Relaxed structures: amorphous In65W18Ge11Si6 oxide

A learned potential made each cell by melting and quenching, and DFT then relaxed it at 0 K.

A cell of the glass, with its volume free (Ge4In22O63Si2W6), relaxed in r2SCAN+rVV10:
97
Lattice="11.0092 0 0 0 11.0092 0 0 0 11.0092" pbc="T T T"
O 2.55 1.833 0.193
In 0.53 2.364 0.195
O 3.899 4.244 0.215
In 1.883 5.347 0.172
In 4.972 6.093 0.34
O 7.224 4.054 0.514
O 9.19 7.421 0.541
In 2.772 10.837 0.86
O 6.696 1.601 1.101
Ge 8.136 2.599 1.177
O 0.655 0.357 1.417
O 1.284 3.895 1.557
In 3.355 3.052 1.93
O 4.237 1.131 2.004
O 9.207 1.29 2.013
O 5.205 7.134 2.099
O 8.874 9.667 2.179
Si 5.837 0.94 2.316
O 3.182 9.397 2.284
O 2.704 6.087 2.526
O 6.227 10.422 2.495
W 10.168 10.842 2.474
In 9.587 7.667 2.597
O 8.208 3.578 2.711
O 10.186 5.6 2.717
O 0.199 8.953 2.654
O 4.839 4.386 2.788
O 7.742 6.922 3.112
Ge 4.442 6.069 3.326
In 5.043 9.057 3.303
In 1.935 8.11 3.382
Si 9.368 4.427 3.484
In 1.146 4.902 3.481
O 6.112 1.832 3.686
O 2.412 3.229 3.807
O 10.537 3.459 4.041
In 6.455 3.898 4.059
O 10.232 0.193 4.22
O 3.866 7.524 4.361
O 5.876 5.896 4.562
O 8.413 4.955 4.705
O 1.091 6.644 4.687
O 1.626 0.83 4.792
W 7.522 7.087 4.909
O 4.339 10.504 4.912
O 6.465 8.508 4.975
O 9.281 7.701 5.149
In 10.802 1.846 5.401
O 1.916 9.207 5.393
Ge 2.857 3.182 5.503
O 3.678 4.754 5.633
O 7.673 0.359 5.711
In 5.772 1.178 5.667
W 2.706 10.789 5.707
O 3.815 1.792 5.918
O 6.447 3.273 6.098
O 1.274 3.115 6.271
In 3.564 6.996 6.322
In 0.035 7.23 6.421
In 8.674 4.461 6.748
O 7.506 6.275 6.65
O 9.446 2.491 6.813
O 10.207 10.783 7.03
O 10.517 5.336 7.058
W 8.409 10.746 7.209
In 5.066 4.367 7.278
O 5.347 10.921 7.411
O 2.44 0.094 7.487
O 1.966 6.422 7.486
O 7.752 9.134 7.482
O 5.035 6.41 7.632
O 3.565 8.775 7.65
In 1.254 4.454 7.899
O 3.255 3.636 8.112
O 0.349 8.465 8.16
In 6.747 7.434 8.322
O 8.003 0.735 8.633
W 4.417 10.141 8.713
In 0.672 10.505 8.708
O 8.423 4.148 8.814
In 9.444 2.277 8.913
O 8.864 7.25 8.864
O 5.796 3.412 9.064
In 2.218 7.798 9.086
O 0.239 1.382 9.315
O 5.593 8.998 9.416
In 3.901 2.626 9.773
O 4.446 0.559 9.86
O 0.874 4.075 9.865
Ge 7.045 4.373 9.854
O 2.541 9.828 9.878
O 6.505 6.067 9.955
W 10.02 7.869 10.061
O 10.172 9.655 10.148
O 0.59 6.957 10.367
O 3.232 6.801 10.55
O 9.442 2.685 10.988

A cell of the glass, with its volume free (Ge4In22O63Si2W6), relaxed in r2SCAN+rVV10:
97
Lattice="10.8779 0 0 0 10.8779 0 0 0 10.8779" pbc="T T T"
O 3.028 3.942 0.202
In 3.151 7.416 0.26
Ge 1.269 4.317 0.39
O 3.953 1.452 0.542
Ge 8.769 7.903 0.472
In 0.131 9.821 0.535
O 5.17 7.01 0.582
O 10.346 4.906 0.663
In 9.913 2.015 0.839
O 1.765 5.95 0.97
O 5.498 3.852 1.199
O 0.95 2.782 1.251
O 7.738 6.863 1.373
O 10.244 8.071 1.434
O 1.924 10.503 1.358
In 7.982 4.736 1.482
O 9.84 0.183 1.737
O 6.069 9.504 1.991
In 2.548 1.749 2.24
O 8.721 2.965 2.21
In 0.228 6.384 2.316
O 3.058 8.137 2.342
In 6 7.256 2.506
Ge 2.392 9.68 2.966
O 3.543 3.412 3.051
O 6.616 4.984 3.092
O 3.571 0.123 3.201
O 9.531 5.516 3.277
O 4.346 5.93 3.256
In 5.63 0.116 3.38
O 5.958 2.206 3.506
W 5.211 3.851 3.604
O 0.671 9.397 3.579
In 10.296 0.211 3.748
O 1.128 1.421 3.661
O 1.671 6.389 3.864
In 9.407 3.516 4.128
O 7.481 7.508 4.101
W 3.289 7.039 4.248
O 5.156 8.16 4.297
O 2.803 8.839 4.739
O 7.201 10.239 4.684
O 9.577 1.667 4.972
In 8.95 6.488 5.081
O 0.29 4.047 5.257
O 5.008 4.116 5.36
O 8.027 4.573 5.372
W 6.649 8.687 5.37
O 4.896 0.235 5.472
In 0.908 2.07 5.58
O 10.776 7.124 5.776
In 0.967 8.891 5.785
O 3.47 6.416 5.92
O 3.005 2.106 6.148
O 0.41 10.813 6.115
O 8.06 8.071 6.466
In 0.629 5.412 6.74
O 5.537 8.876 6.763
W 4.217 1.023 6.868
Ge 7.796 4.387 7.1
In 4.316 5.013 7.329
O 2.305 4.288 7.546
O 9.367 5.087 7.554
O 6.456 5.427 7.557
O 2.003 8.341 7.612
O 5.604 1.832 7.652
O 0.611 2.213 7.676
O 7.884 2.763 7.727
O 3.474 10.608 7.923
O 8.49 0.056 7.981
In 10.564 0.31 8.047
In 4.122 8.518 8.21
O 10.475 8.993 8.286
Si 1.748 3.056 8.49
In 8.271 8.839 8.494
O 0.557 6.391 8.625
Si 0.836 7.991 8.722
W 7.338 1.395 8.929
O 4.057 6.571 8.889
O 2.972 2.137 9.041
O 6.43 8.094 9.193
O 6.341 10.77 9.239
O 4.913 4.154 9.252
O 0.775 3.811 9.607
In 9.722 5.285 9.568
In 6.096 6.075 9.716
O 9.1 7.245 9.764
O 0.646 0.352 9.925
O 8.788 1.665 10.015
In 2.773 0.201 10.108
O 6.258 2.199 10.194
O 1.351 8.362 10.234
O 3.931 9.309 10.243
O 7.731 4.833 10.284
W 4.63 3.118 10.73
In 6.015 9.401 10.828
O 8.307 9.487 10.78

A cell of the glass, with its volume free (Ge4In22O63Si2W6), relaxed in r2SCAN+rVV10:
97
Lattice="11.1275 0 0 0 11.1275 0 0 0 11.1275" pbc="T T T"
O 9.522 0.939 0.062
W 5.727 6.435 0.309
In 0.968 6.705 0.447
O 3.104 3.572 0.704
O 6.852 1.635 0.903
In 5.27 3.189 0.868
O 6.95 4.523 1.114
W 9.593 8.358 1.379
O 4.046 0.975 1.6
O 0.561 1.608 1.595
O 9.509 3.459 1.734
O 10.453 6.797 1.696
O 10.84 9.577 1.853
O 5.404 6.66 2.08
Ge 7.984 4.036 2.4
O 0.804 4.284 2.371
O 2.329 6.567 2.397
O 8.213 8.503 2.438
In 2.844 4.509 2.644
O 3.708 9.001 2.644
W 10.968 2.814 2.726
O 4.813 3.922 2.856
In 3.616 10.929 3.165
O 9.782 1.203 3.271
O 7.341 2.797 3.494
O 8.068 5.455 3.487
Ge 2.995 7.726 3.556
In 10.868 10.671 3.566
In 6.093 6.092 3.932
O 1.162 2.161 4.113
O 1.717 10.639 4.065
O 10.042 3.506 4.36
O 4.405 1.109 4.504
In 5.478 2.888 4.568
O 4.19 6.945 4.674
O 2.54 4.192 4.766
O 1.794 8.224 4.812
In 8.679 1.837 4.872
In 9.428 5.303 5.148
O 10.008 7.272 5.198
O 9.75 10.218 5.223
O 5.538 4.745 5.487
O 6.553 9.624 5.498
W 2.044 2.439 5.727
O 6.993 7.007 5.707
In 8.408 8.639 5.656
O 3.863 9.745 5.723
Ge 2.116 10.004 5.707
In 5.479 0.142 6.026
O 6.791 1.781 5.951
In 3.563 5.278 6.243
O 2.032 0.653 6.334
In 5.229 8.186 6.35
In 0.59 7.355 6.376
O 3.78 2.862 6.472
O 8.417 4.438 6.71
O 9.449 1.496 6.764
O 0.915 3.12 6.797
O 0.937 9.432 6.977
In 6.63 5.42 7.267
O 10.719 5.64 7.252
O 2.231 6.515 7.263
In 10.16 10.77 7.268
O 4.82 6.502 7.613
O 8.961 9.106 7.686
In 7.993 2.582 7.756
O 4.815 0.319 8.014
O 6.28 3.624 8.26
In 4.584 2.518 8.412
O 6.031 9.064 8.372
O 3.437 9.192 8.448
O 8.175 6.411 8.537
W 9.666 5.329 8.695
Si 4.802 10.014 8.864
O 0.012 0.07 9.03
O 3.129 3.812 8.986
O 9.305 3.638 9.137
In 3.163 7.019 9.099
O 7.502 1.085 9.153
In 1.56 9.874 9.211
In 7.887 8.511 9.383
O 10.549 5.991 10.051
O 1.559 8.092 10.148
O 0.885 3.382 10.348
O 4.748 1.916 10.372
Si 2.376 3.998 10.398
O 2.221 0.35 10.482
O 2.312 5.637 10.521
O 4.763 10.328 10.454
In 0.338 1.474 10.572
O 5.193 4.94 10.622
O 4.563 7.52 10.636
O 9.561 8.539 10.723
W 7.8 0.678 10.862
O 7.297 7.121 10.922
O 7.467 10.064 10.94
Ge 3.86 0.578 11.063

A cell of the glass, with its volume free (Ge3In24O67Si2W7), relaxed in r2SCAN+rVV10:
103
Lattice="11.0331 0 0 0 11.0331 0 0 0 11.0331" pbc="T T T"
O 10.872 8.741 0.046
W 6.946 9.046 0.05
O 5.039 8.819 0.25
O 4.905 1.322 0.508
O 9.412 6.313 0.465
O 10.332 2.581 0.601
O 0.652 5.022 0.639
O 7.419 4.474 0.71
O 0.699 0.236 0.784
W 1.291 9.467 0.791
W 9.251 1.209 0.888
O 2.889 3.761 0.996
O 6.896 7.255 1.033
O 7.627 1.998 1.127
In 1.412 2.143 1.26
Ge 4.319 2.721 1.298
In 2.609 5.841 1.343
O 2.207 7.918 1.342
O 7.867 9.811 1.359
W 8.24 6.303 1.785
O 3.172 10.264 1.781
Ge 7.176 3.459 2.239
Ge 0.043 4.77 2.312
In 4.185 8.433 2.287
O 4.293 6.364 2.405
O 9.691 0.575 2.471
O 3.095 1.874 2.588
O 5.431 3.239 2.588
O 0.414 9.34 2.62
O 9.377 4.795 2.685
O 0.681 3.24 2.905
O 8.914 7.53 2.856
O 1.071 5.996 3.049
In 9.447 9.557 2.96
O 7.08 5.292 3.108
O 5.886 8.615 3.448
O 7.774 2.744 3.74
In 3.384 0.045 3.774
O 5.556 0.149 3.938
In 0.988 7.86 3.949
O 2.86 8.827 4.092
In 5.04 5.651 4.18
O 7.978 10.239 4.172
In 2.253 2.965 4.351
Si 6.389 9.831 4.351
O 1.506 0.643 4.704
In 5.946 2.102 4.752
O 3.334 4.687 4.773
In 8.269 4.513 4.965
O 10.195 8.525 5.061
O 3.864 1.798 5.165
O 6.09 4.204 5.36
O 4.51 7.302 5.563
O 10.084 0.367 5.849
O 9.898 5.486 5.904
O 1.737 7.002 5.902
O 1.168 3.584 6
O 6.519 9.488 5.964
O 3.899 10.153 6.044
W 3.252 8.437 6.12
In 8.709 9.779 6.101
O 1.381 9.411 6.24
W 0.762 0.057 6.273
O 8.68 3.128 6.427
In 2.501 5.052 6.679
In 10.702 7.22 6.667
O 6.103 1.753 6.891
O 7.044 5.909 7.021
In 3.85 1.21 7.188
In 10.527 3.822 7.175
O 1.676 1.191 7.379
In 5.605 3.986 7.412
O 8.674 8.076 7.475
O 4.227 5.565 7.765
In 8.085 1.85 7.926
O 3.324 8.244 7.894
In 6.103 10.112 7.922
O 8.118 10.771 7.877
O 3.735 3.116 7.977
O 0.001 10.563 8.169
W 7.641 6.794 8.401
O 1.02 4.782 8.51
O 9.988 2.425 8.665
O 0.046 7.607 8.652
O 6.122 8.102 8.708
O 4.412 10.948 8.676
O 9.014 5.742 8.892
O 6.955 3.417 9.074
In 9.882 9.296 9.247
In 0.429 1.174 9.338
In 4.381 7.017 9.251
In 2.863 3.955 9.683
O 6.398 5.852 9.724
In 10.964 5.987 9.936
O 8.252 8.231 10.047
O 6.647 10.497 10.11
O 1.996 2.083 10.243
O 2.969 5.991 10.309
O 2.269 9.756 10.317
O 9.403 0.168 10.446
Si 6.484 4.323 10.357
In 4.058 10.753 10.724
O 5.025 3.867 10.862

A cell of the glass, with its volume free (Ge4In22O63Si2W6), relaxed in r2SCAN+rVV10:
97
Lattice="10.9213 0 0 0 10.9213 0 0 0 10.9213" pbc="T T T"
Ge 2.038 7.876 0.287
O 3.337 9.041 0.445
O 8.623 3.951 0.547
W 10.541 10.111 0.524
O 4.753 0.381 0.679
In 2.443 3.346 0.656
O 0.539 4.243 0.749
O 5.32 6.11 0.94
O 0.466 8.511 0.883
O 7.137 1.423 1.017
O 4.588 2.864 1.042
W 7.151 6.908 1.24
O 6.583 8.59 1.217
O 2.466 6.551 1.409
O 0.76 0.224 1.464
Ge 9.956 3.924 1.602
O 9.146 10.302 1.604
In 4.845 9.545 1.954
O 8.808 7.241 2.084
Ge 4.024 6.357 2.152
In 4.08 1.402 2.5
O 9.867 2.335 2.499
O 2.205 2.593 2.598
O 7.068 5.66 2.729
In 7.985 0.862 2.836
O 3.975 4.83 2.962
O 4.683 7.702 3.036
O 3.198 10.56 2.96
O 9.758 4.93 3.059
In 0.589 1.371 3.257
O 6.046 10.903 3.315
O 1.652 8.472 3.508
O 7.471 2.724 3.748
In 6.006 4.171 3.833
W 8.709 6.55 3.889
O 4.512 2.578 4.079
In 2.266 4.214 4.066
O 7.473 7.712 4.416
O 9.234 0.436 4.52
W 2.344 9.659 4.533
In 9.266 3.396 4.567
O 10.202 7.101 4.674
O 1.373 0.294 4.768
O 0.525 3.25 4.753
O 4.103 9.367 4.996
O 8.22 5.193 5.145
O 2.353 6.051 5.057
In 5.358 7.654 5.086
O 5.401 5.592 5.267
In 5.799 10.756 5.401
Si 4.348 2.459 5.703
O 3 3.34 6.025
Si 8.999 0.775 6.1
O 5.747 3.182 6.086
In 0.778 6.902 6.158
O 1.687 8.92 6.175
O 4.342 0.984 6.295
O 9.639 2.271 6.351
O 7.384 0.835 6.463
O 6.223 9.064 6.455
In 3.508 5.439 6.773
In 0.812 2.942 6.855
In 6.761 5.354 6.907
O 4.446 7.337 7.015
O 9.579 10.683 7.262
O 1.369 5.093 7.37
O 10.543 7.892 7.551
O 1.177 1.008 7.697
In 6.461 2.306 7.789
O 7.844 3.879 7.786
O 7.209 7.119 7.847
In 0.569 9.738 7.753
O 4.993 4.696 7.997
W 5.511 8.509 8.221
O 4.177 9.717 8.443
In 8.996 7.375 8.875
O 0.133 3.027 8.991
O 6.817 9.516 9.047
In 8.424 10.784 9.08
O 5.085 1.44 9.284
O 9.9 5.563 9.252
Ge 0.763 1.329 9.417
O 7.652 1.734 9.439
In 8.961 3.683 9.473
In 0.983 5.294 9.487
O 1.717 7.255 9.641
O 5.074 7.375 9.552
O 1.229 10.299 9.702
In 4.842 5.345 9.915
O 9.539 9.212 9.932
In 3.393 10.77 10.036
O 2.901 4.639 10.096
O 10.16 0.797 10.258
O 2.239 1.664 10.349
O 6.244 3.761 10.304
O 7.701 6.549 10.551
W 5.904 2.069 10.829

A cell of the glass, with its volume free (Ge4In22O63Si2W6), relaxed in r2SCAN+rVV10:
97
Lattice="11.0429 0 0 0 11.0429 0 0 0 11.0429" pbc="T T T"
In 7.788 3.567 0.016
Ge 2.187 0.451 0.07
O 0.788 5.089 0.077
In 10.091 6.567 0.092
O 9.928 2.955 0.371
In 7.541 9.323 0.484
In 5.403 0.916 0.629
O 0.938 1.59 0.609
O 8.434 5.447 0.602
O 4.013 5.723 0.748
O 6.169 7.728 0.817
O 0.579 7.756 0.864
O 3.522 11.027 1.144
In 4.553 9.059 1.234
O 4.3 2.688 1.284
In 2.307 6.705 1.271
O 9.498 11.021 1.277
O 8.95 8.049 1.372
O 6.968 2.284 1.464
In 0.827 3.644 1.597
In 10.646 9.238 1.896
O 6.508 10.551 1.888
In 7.274 6.493 2.08
O 6.164 4.677 2.42
W 5.273 3.152 2.712
O 10.122 3.913 2.72
O 1.5 5.407 2.691
O 3.568 7.941 2.722
O 0.671 10.759 2.846
O 1.916 2.339 2.898
In 7.652 0.842 3.078
O 5.846 1.716 3.672
O 6.148 7.591 3.693
O 8.224 5.569 3.793
O 10.465 8.302 3.832
W 1.34 1.006 3.918
O 4.059 3.566 3.966
O 8.442 2.481 4.19
W 9.194 4.15 4.204
O 8.627 10.293 4.187
W 4.523 7.605 4.417
O 3.644 6.031 4.549
In 1.466 5.958 4.658
O 2.701 0.375 4.831
O 0.24 1.931 4.998
O 10.67 4.831 5.118
O 3.985 9.165 5.117
W 9.753 9.284 5.165
O 0.23 10.234 5.546
In 3.861 3.941 5.922
O 1.454 7.652 5.895
O 1.999 4.577 6.203
O 8.527 4.074 6.28
O 5.108 7.162 6.265
O 9.46 7.771 6.268
In 2.319 9.667 6.292
In 0.319 3.379 6.592
O 9.006 10.16 6.901
O 5.466 4.636 7.086
O 1.744 0.515 7.329
O 9.908 1.937 7.272
O 6.872 1.747 7.366
O 3.779 2.277 7.362
Ge 8.334 2.664 7.355
Si 5.705 6.235 7.399
In 0.23 7.241 7.531
O 7.258 6.596 7.631
In 10.731 11.041 7.648
O 6.332 9.429 7.85
O 10.941 5.106 7.859
In 8.867 5.398 8.016
In 8.244 8.52 8.049
Si 2.484 1.665 8.202
O 3.068 9.259 8.246
O 0.5 9.177 8.319
O 1.371 2.847 8.388
In 5.35 3.053 8.583
In 6.967 0.129 8.834
O 8.257 3.642 8.881
O 4.985 6.627 8.877
O 9.552 7.079 9.096
In 4.845 8.751 9.101
In 1.545 4.808 9.212
O 1.558 6.982 9.181
O 3.565 4.369 9.293
Ge 1.874 8.746 9.545
O 10.864 0.681 9.571
O 2.969 1.131 9.668
O 8.395 9.809 9.71
O 5.748 1.511 9.774
O 6.061 4.419 10.116
O 8.344 1.361 10.187
Ge 4.628 5.412 10.244
O 5.616 10.019 10.556
O 3.307 8.236 10.694
O 1.333 9.996 10.765
W 9.944 1.194 10.976
